Relaxed structures from a DFT study of the aqueous oxidation of the Ge-H bond of Ge(GeH3)3-H (a cluster model of germanium) by HO2⁻; 3 further explicit waters, one-step oxidation

They can include metastable forms and fragments. Learned potentials proposed many of the starting structures.

The reactants' complex (4 Ge, 17 H and 5 O atoms, charge -1, singlet), relaxed in B3LYP-D4 in a continuum of water:
26
pbc="F F F"
Ge 2.265 0.343 -0.925
Ge 0.322 -0.206 -2.291
Ge -1.323 -1.582 -1.133
Ge -0.706 1.813 -3.193
H 0.833 -1.037 -3.496
O 1.222 0.624 2.806
O 0.123 -0.008 2.074
O 0.918 -2.513 1.953
O -1.731 -0.337 3.915
O -1.09 2.028 0.922
H 3.425 0.812 -1.832
H 1.957 1.488 0.062
H 2.752 -0.876 -0.117
H -1.924 -0.865 0.09
H -0.684 -2.905 -0.655
H -2.477 -1.942 -2.095
H -1.905 1.463 -4.102
H 0.309 2.625 -4.026
H -1.222 2.724 -2.058
H 1.798 0.943 2.089
H 0.549 -2.876 1.134
H 0.602 -1.556 1.968
H -1.008 -0.22 3.222
H -1.499 -1.155 4.377
H -0.62 1.237 1.332
H -0.885 1.978 -0.023

The products' complex (4 Ge, 17 H and 5 O atoms, charge -1, singlet), relaxed in B3LYP-D4 in a continuum of water:
26
pbc="F F F"
Ge 2.207 0.991 -1.961
Ge 0.69 0.595 -0.077
Ge -1.009 2.361 0.017
Ge 1.957 0.558 2.022
H -3.271 -0.956 0.224
O -0.119 -0.985 -0.296
O -3.53 -1.127 1.158
O 1.309 -2.697 -1.665
O -2.457 -0.769 -1.412
O -0.965 -1.91 1.985
H 2.978 2.321 -1.798
H 1.437 1.057 -3.3
H 3.253 -0.143 -2.086
H -1.98 2.143 1.2
H -1.857 2.394 -1.277
H -0.365 3.756 0.189
H 3.03 -0.555 2.014
H 1.028 0.294 3.232
H 2.679 1.902 2.274
H -2.68 -1.406 1.569
H 2.113 -2.215 -1.91
H 0.768 -2.025 -1.132
H -2.528 0.145 -1.725
H -1.521 -0.834 -1.011
H -0.567 -1.343 2.663
H -0.598 -1.553 1.103
